Crystal record: AgAlP2SeS5 (P1)

AgAlP2SeS5 was modelled from AgGaP2S6 (C2; itself a constructed crystal) by replacing 16.7% of the S by Se in an ordered pattern, then replacing Ga by Al.

Method
Structure relaxed by HSE06+D3 in the program VASP. Relaxed separately: r2SCAN+D3(BJ) (VASP).

Computing times, on virtual CPUs of a shared Intel Xeon server
Method | k-points | One run
HSE06+D3 (VASP) | 3×3×3 | 5.2 min on 16 CPUs
r2SCAN+D3(BJ) (VASP) | 5×5×4 | 3.7 min on 2 CPUs
r2SCAN (VASP) | 5×5×4 | 7.2 min on 1 CPU
TASK (VASP) | 5×5×4 | 5.8 min on 1 CPU
B1WC (VASP) | 3×3×2 | 1.9 min on 6 CPUs
One run is the wall time to compute the 10-atom cell from scratch, at fixed geometry with those k-points, plus any analysis of its bands, orbitals and charges, which differs between methods. Semilocal runs correct the energies, forces and stresses of HSE06+D3 (VASP) for a coarse k-mesh, and a single run's time leaves them out.

The formation energy's elemental references include orthorhombic P and the S8 molecule. HSE06+D3 (VASP): In tests on layered crystals, this functional mostly had a layer's own lattice within 1%, but put the layers 2 to 3% too far apart. The HSE06+D3 k-mesh is coarse, which can put its gap about 0.05 eV off.

Structure
The crystal is triclinic (P1). Its primitive cell in JSON:
{"lattice_angstrom": [[3.0055, -5.2901, -0.0036], [3.0137, 5.295, 0.0144], [-1.9608, 0.0095, 6.6161]], "species": ["P", "P", "Se", "S", "S", "S", "S", "S", "Al", "Ag"], "fractional": [[0.7279, 0.3799, 0.1683], [0.6135, 0.2789, 0.8382], [0.7212, 0.7329, 0.2626], [0.2924, 0.3004, 0.7583], [0.5374, 0.9097, 0.755], [0.0942, 0.4442, 0.2387], [0.9339, 0.5503, 0.7568], [0.4447, 0.0625, 0.2428], [0.3337, 0.6662, 0.0007], [0.9902, 0.986, 0.9786]]}

Properties
Band gap (eV): HSE06+D3 gives 2.81, r2SCAN+D3(BJ) gives 2.15
Formation energy (eV/atom): r2SCAN+D3(BJ) gives −0.566
Volume per atom (Å³): HSE06+D3 gives 21.09, r2SCAN+D3(BJ) gives 20.53

In HSE06+D3 the gap is indirect.

Stability
At 0 K, the machine-learned potential PET-MAD-S 1.6+D3(BJ) finds no imaginary vibration in a supercell of 80 atoms.